Relaxed crystal structures

VWN2 (R3m), relaxed in r2SCAN:
{"group": "R3m", "cell": {"a": 2.874, "c": 16.359}, "sites": [["V", "3a", 0, 0, 0], ["W", "3a", 0, 0, 0.1669], ["N", "3a", 0, 0, 0.4189], ["N", "3a", 0, 0, 0.5805]]}

Tc5N3 (P-6m2), relaxed in r2SCAN:
{"group": "P-6m2", "cell": {"a": 2.815, "c": 12.574}, "sites": [["Tc", "1a", 0, 0, 0], ["Tc", "2g", 0, 0, 0.222], ["Tc", "2h", "1/3", "2/3", 0.39], ["N", "2h", "1/3", "2/3", 0.1142], ["N", "1b", 0, 0, 0.5]]}

MoTc4N3 (P-6m2), relaxed in r2SCAN:
{"group": "P-6m2", "cell": {"a": 2.835, "c": 12.506}, "sites": [["Mo", "1a", 0, 0, 0], ["Tc", "2g", 0, 0, 0.2252], ["Tc", "2h", "1/3", "2/3", 0.3901], ["N", "2h", "1/3", "2/3", 0.1088], ["N", "1b", 0, 0, 0.5]]}

WTc4N3 (P-6m2), relaxed in r2SCAN:
{"group": "P-6m2", "cell": {"a": 2.838, "c": 12.553}, "sites": [["W", "1a", 0, 0, 0], ["Tc", "2g", 0, 0, 0.2273], ["Tc", "2h", "1/3", "2/3", 0.3906], ["N", "2h", "1/3", "2/3", 0.1065], ["N", "1b", 0, 0, 0.5]]}

MoTc2N2 (R3m), relaxed in r2SCAN:
{"group": "R3m", "cell": {"a": 2.826, "c": 23.316}, "sites": [["Mo", "3a", 0, 0, 0], ["Tc", "3a", 0, 0, 0.1199], ["Tc", "3a", 0, 0, 0.8763], ["N", "3a", 0, 0, 0.7268], ["N", "3a", 0, 0, 0.6105]]}

Mo2Tc3N3 (P-6m2), relaxed in r2SCAN:
{"group": "P-6m2", "cell": {"a": 2.836, "c": 12.646}, "sites": [["Mo", "2g", 0, 0, 0.1124], ["Tc", "2g", 0, 0, 0.3337], ["Tc", "1d", "1/3", "2/3", 0.5], ["N", "1c", "1/3", "2/3", 0], ["N", "2h", "1/3", "2/3", 0.2213]]}

MoTc4N3 (P-6m2), relaxed in PBEsol:
{"group": "P-6m2", "cell": {"a": 2.792, "c": 12.701}, "sites": [["Mo", "1a", 0, 0, 0], ["Tc", "2g", 0, 0, 0.2195], ["Tc", "2h", "1/3", "2/3", 0.3901], ["N", "2h", "1/3", "2/3", 0.1107], ["N", "1f", "2/3", "1/3", 0.5]]}

WMo4N3 (P-6m2), relaxed in r2SCAN:
{"group": "P-6m2", "cell": {"a": 2.872, "c": 12.904}, "sites": [["W", "1a", 0, 0, 0], ["Mo", "2g", 0, 0, 0.2202], ["Mo", "2h", "1/3", "2/3", 0.3912], ["N", "2h", "1/3", "2/3", 0.1051], ["N", "1b", 0, 0, 0.5]]}

W2Mo2N3 (R3m), relaxed in PBEsol:
{"group": "R3m", "cell": {"a": 2.844, "c": 32.233}, "sites": [["W", "3a", 0, 0, 0], ["W", "3a", 0, 0, 0.1757], ["Mo", "3a", 0, 0, 0.0885], ["Mo", "3a", 0, 0, 0.9126], ["N", "3a", 0, 0, 0.2903], ["N", "3a", 0, 0, 0.3749], ["N", "3a", 0, 0, 0.7996]]}

W2Mo2TcN3 (P3m1), relaxed in PBEsol:
{"group": "P3m1", "cell": {"a": 2.853, "c": 12.747}, "sites": [["W", "1a", 0, 0, 0], ["Tc", "1a", 0, 0, 0.2198], ["W", "1b", "1/3", "2/3", 0.3836], ["Mo", "1b", "1/3", "2/3", 0.6037], ["Mo", "1a", 0, 0, 0.7796], ["N", "1b", "1/3", "2/3", 0.1045], ["N", "1a", 0, 0, 0.4953], ["N", "1b", "1/3", "2/3", 0.8918]]}

W3MoTcN3 (P3m1), relaxed in r2SCAN:
{"group": "P3m1", "cell": {"a": 2.864, "c": 12.862}, "sites": [["W", "1a", 0, 0, 0], ["Tc", "1a", 0, 0, 0.2199], ["Mo", "1b", "1/3", "2/3", 0.3808], ["W", "1b", "1/3", "2/3", 0.6011], ["W", "1a", 0, 0, 0.7782], ["N", "1b", "1/3", "2/3", 0.1031], ["N", "1a", 0, 0, 0.4946], ["N", "1b", "1/3", "2/3", 0.8911]]}

W2MoN2 (R-3m), relaxed in r2SCAN:
{"group": "R-3m", "cell": {"a": 2.847, "c": 24.075}, "sites": [["Mo", "3a", 0, 0, 0], ["W", "6c", 0, 0, 0.1181], ["N", "6c", 0, 0, 0.2719]]}
